Relaxed crystal structures

CsLa2Te3 (P-3m1), relaxed in r2SCAN:
{"group": "P-3m1", "cell": {"a": 4.673, "c": 12.772}, "sites": [["Cs", "1a", 0, 0, 0], ["Te", "2d", "1/3", "2/3", 0.2128], ["La", "2d", "2/3", "1/3", 0.3519], ["Te", "1b", 0, 0, 0.5]]}

KLa2Te3 (P-3m1), relaxed in r2SCAN:
{"group": "P-3m1", "cell": {"a": 4.641, "c": 12.019}, "sites": [["K", "1a", 0, 0, 0], ["Te", "2d", "1/3", "2/3", 0.192], ["La", "2d", "2/3", "1/3", 0.3417], ["Te", "1b", 0, 0, 0.5]]}

RbLa2Te3 (P-3m1), relaxed in r2SCAN:
{"group": "P-3m1", "cell": {"a": 4.659, "c": 12.352}, "sites": [["Rb", "1a", 0, 0, 0], ["Te", "2d", "1/3", "2/3", 0.2018], ["La", "2d", "2/3", "1/3", 0.3466], ["Te", "1b", 0, 0, 0.5]]}

KLa3Te4 (R-3m), relaxed in r2SCAN:
{"group": "R-3m", "cell": {"a": 4.646, "c": 46.978}, "sites": [["K", "3a", 0, 0, 0], ["La", "3b", 0, 0, 0.5], ["La", "6c", 0, 0, 0.2458], ["Te", "6c", 0, 0, 0.3825], ["Te", "6c", 0, 0, 0.127]]}

KLa4AsTe4 (R-3m), relaxed in r2SCAN:
{"group": "R-3m", "cell": {"a": 4.562, "c": 58.282}, "sites": [["K", "3a", 0, 0, 0], ["As", "3b", 0, 0, 0.5], ["La", "6c", 0, 0, 0.4048], ["La", "6c", 0, 0, 0.1942], ["Te", "6c", 0, 0, 0.2934], ["Te", "6c", 0, 0, 0.1045]]}

KLa4SiTe4 (R-3m), relaxed in r2SCAN:
{"group": "R-3m", "cell": {"a": 4.587, "c": 58.378}, "sites": [["K", "3a", 0, 0, 0], ["Si", "3b", 0, 0, 0.5], ["La", "6c", 0, 0, 0.4045], ["La", "6c", 0, 0, 0.194], ["Te", "6c", 0, 0, 0.2935], ["Te", "6c", 0, 0, 0.1037]]}

NaLa4As2Te3 (R-3m), relaxed in r2SCAN:
{"group": "R-3m", "cell": {"a": 4.49, "c": 55.787}, "sites": [["Na", "3a", 0, 0, 0], ["Te", "3b", 0, 0, 0.5], ["La", "6c", 0, 0, 0.4021], ["La", "6c", 0, 0, 0.2031], ["Te", "6c", 0, 0, 0.2984], ["As", "6c", 0, 0, 0.1007]]}

RbLa4As2Te3 (R-3m), relaxed in r2SCAN:
{"group": "R-3m", "cell": {"a": 4.52, "c": 58.955}, "sites": [["Rb", "3a", 0, 0, 0], ["Te", "3b", 0, 0, 0.5], ["La", "6c", 0, 0, 0.408], ["La", "6c", 0, 0, 0.2008], ["Te", "6c", 0, 0, 0.2903], ["As", "6c", 0, 0, 0.1047]]}

CsLa4As2Te3 (R-3m), relaxed in r2SCAN:
{"group": "R-3m", "cell": {"a": 4.523, "c": 60.313}, "sites": [["Cs", "3a", 0, 0, 0], ["Te", "3b", 0, 0, 0.5], ["La", "6c", 0, 0, 0.41], ["La", "6c", 0, 0, 0.2002], ["Te", "6c", 0, 0, 0.2876], ["As", "6c", 0, 0, 0.1061]]}

RbLa4As2Te3 (R3m), relaxed in r2SCAN:
{"group": "R3m", "cell": {"a": 4.525, "c": 58.873}, "sites": [["Rb", "3a", 0, 0, 0], ["Te", "3a", 0, 0, 0.7112], ["La", "3a", 0, 0, 0.409], ["Te", "3a", 0, 0, 0.1089], ["La", "3a", 0, 0, 0.8101], ["As", "3a", 0, 0, 0.5041], ["La", "3a", 0, 0, 0.2007], ["As", "3a", 0, 0, 0.8969], ["La", "3a", 0, 0, 0.5927], ["Te", "3a", 0, 0, 0.2916]]}

RbLa4As2Te3 (P63/mmc), relaxed in r2SCAN:
{"group": "P6_3/mmc", "cell": {"a": 4.518, "c": 39.339}, "sites": [["Te", "2a", 0, 0, 0], ["La", "4f", "1/3", "2/3", 0.0511], ["As", "4f", "2/3", "1/3", 0.0928], ["La", "4e", 0, 0, 0.1379], ["Te", "4f", "1/3", "2/3", 0.1853], ["Rb", "2d", "1/3", "2/3", 0.75]]}
